Relaxed structures: P-4m2 AlGaAs2(112) [zincblende (110)] on Fd-3m Si(110)

1 cell of AlGaAs2(112) on 2 of Si(110), with [1-10] along [001]; the film is strained by −3.9% and −4.1% in the plane and +2.6% along its normal. The learned potential PET-MAD placed the film on the substrate, for up to three pairs of terminations. DFT then relaxed up to 6 Å on each side of the interface, with the rest of the substrate held and the rest of the film rigid, and the same atoms of each slab alone.

The interface (11 Al, 22 As, 11 Ga, 4 H and 48 Si atoms), relaxed in r2SCAN+rVV10:
96
Lattice="0 5.431 0 -7.6806 0 0 0 0 60.48" pbc="T T F"
H -7.673 2.223 7.706
H -3.832 2.223 7.706
H -5.749 4.58 7.706
H -1.909 4.58 7.706
Si -5.753 0.02 8.922
Si -1.913 0.02 8.922
Si -7.672 1.355 8.923
Si -3.832 1.355 8.923
Si -7.675 2.723 10.822
Si -3.835 2.723 10.822
Si -5.754 4.077 10.821
Si -1.914 4.077 10.821
Si -5.758 0.004 12.736
Si -1.918 0.004 12.736
Si -7.677 1.359 12.735
Si -3.836 1.359 12.735
Si -3.84 2.716 14.649
Si 0 2.716 14.649
Si -5.76 4.073 14.649
Si -1.92 4.073 14.649
Si -5.76 0 16.57
Si -1.92 0 16.57
Si -3.84 1.358 16.57
Si 0 1.358 16.57
Si -3.84 2.716 18.49
Si 0 2.716 18.49
Si -5.76 4.073 18.49
Si -1.92 4.073 18.49
Si -5.76 0 20.41
Si -1.92 0 20.41
Si -3.84 1.358 20.41
Si 0 1.358 20.41
Si -3.84 2.716 22.33
Si 0 2.716 22.33
Si -5.76 4.073 22.33
Si -1.92 4.073 22.33
Si -5.76 0 24.25
Si -1.92 0 24.25
Si -3.84 1.358 24.25
Si 0 1.358 24.25
Si -3.843 2.714 26.164
Si -0.002 2.716 26.164
Si -5.763 4.071 26.176
Si -1.923 4.071 26.175
Si -5.765 0.005 28.099
Si -1.924 0.005 28.097
Si -3.845 1.357 28.076
Si -0.004 1.355 28.075
Si -3.847 2.684 30.004
Si -0.004 2.683 30.001
Si -5.765 4.018 29.977
Si -1.926 4.016 29.972
Ga -0.002 1.283 31.93
Al -3.844 1.263 31.972
As -5.769 5.245 32.007
As -1.918 5.244 32
Ga -5.768 3.886 34.044
As -3.836 2.475 34.074
As -0.012 2.469 34.056
Al -1.92 3.905 34.05
Ga -3.842 1.177 36.12
Al -0.003 1.189 36.113
As -5.769 5.193 36.098
As -1.916 5.191 36.113
As -7.668 2.473 38.173
As -3.848 2.488 38.163
Al -5.762 3.907 38.164
Ga -1.912 3.889 38.172
Ga -7.68 1.173 40.226
Al -3.849 1.191 40.217
As -5.755 5.189 40.226
As -1.935 5.204 40.216
As -3.842 2.473 42.28
As -0.021 2.488 42.27
Ga -5.767 3.889 42.279
Al -1.936 3.907 42.271
Ga -3.853 1.173 44.333
Al -0.023 1.191 44.324
As -5.789 5.204 44.323
As -1.929 5.189 44.333
As -3.876 2.488 46.377
As -0.015 2.473 46.387
Al -5.79 3.907 46.378
Ga -1.94 3.889 46.386
Al -3.86 1.175 48.401
Ga -0.024 1.152 48.407
As -5.772 5.17 48.455
As -1.953 5.164 48.464
As -3.855 2.488 50.439
As -0.03 2.471 50.447
Ga -5.791 3.908 50.584
Al -1.933 3.919 50.602
Ga -3.871 0.745 52.084
Al -0.014 0.741 52.109
As -5.775 4.964 52.818
As -1.949 4.986 52.811

The strained slab of P-4m2 AlGaAs2(112) [zincblende (110)] alone (11 Al, 22 As and 11 Ga atoms), relaxed in r2SCAN+rVV10:
44
Lattice="0 5.431 0 -7.6806 0 0 0 0 34.56" pbc="T T F"
As -5.769 4.966 6.72
As -1.924 4.986 6.723
Al -3.853 0.749 7.437
Ga -7.678 0.752 7.444
Al -1.931 3.923 8.942
Ga -5.758 3.91 8.959
As -3.839 2.47 9.102
As -0.009 2.484 9.099
Al -0.006 1.167 11.143
As -5.77 5.165 11.082
As -1.914 5.151 11.085
Ga -3.837 1.15 11.151
As -7.667 2.467 13.178
As -3.846 2.482 13.168
Al -5.761 3.9 13.169
Ga -1.911 3.882 13.177
Ga -7.678 1.167 15.231
Al -3.848 1.185 15.222
As -5.753 5.183 15.231
As -1.933 5.198 15.221
As -3.84 2.467 17.285
As -0.02 2.482 17.275
Ga -5.765 3.882 17.284
Al -1.935 3.9 17.276
Ga -3.852 1.167 19.338
Al -0.021 1.185 19.329
As -5.788 5.198 19.328
As -1.927 5.183 19.338
As -3.875 2.482 21.382
As -0.014 2.467 21.392
Al -5.789 3.9 21.383
Ga -1.939 3.882 21.391
Ga -0.023 1.145 23.413
Al -3.858 1.169 23.406
As -5.77 5.164 23.46
As -1.952 5.158 23.469
As -3.853 2.482 25.444
As -0.028 2.465 25.452
Ga -5.79 3.902 25.589
Al -1.932 3.913 25.607
Ga -3.87 0.739 27.089
Al -0.013 0.735 27.114
As -5.774 4.958 27.823
As -1.948 4.979 27.816
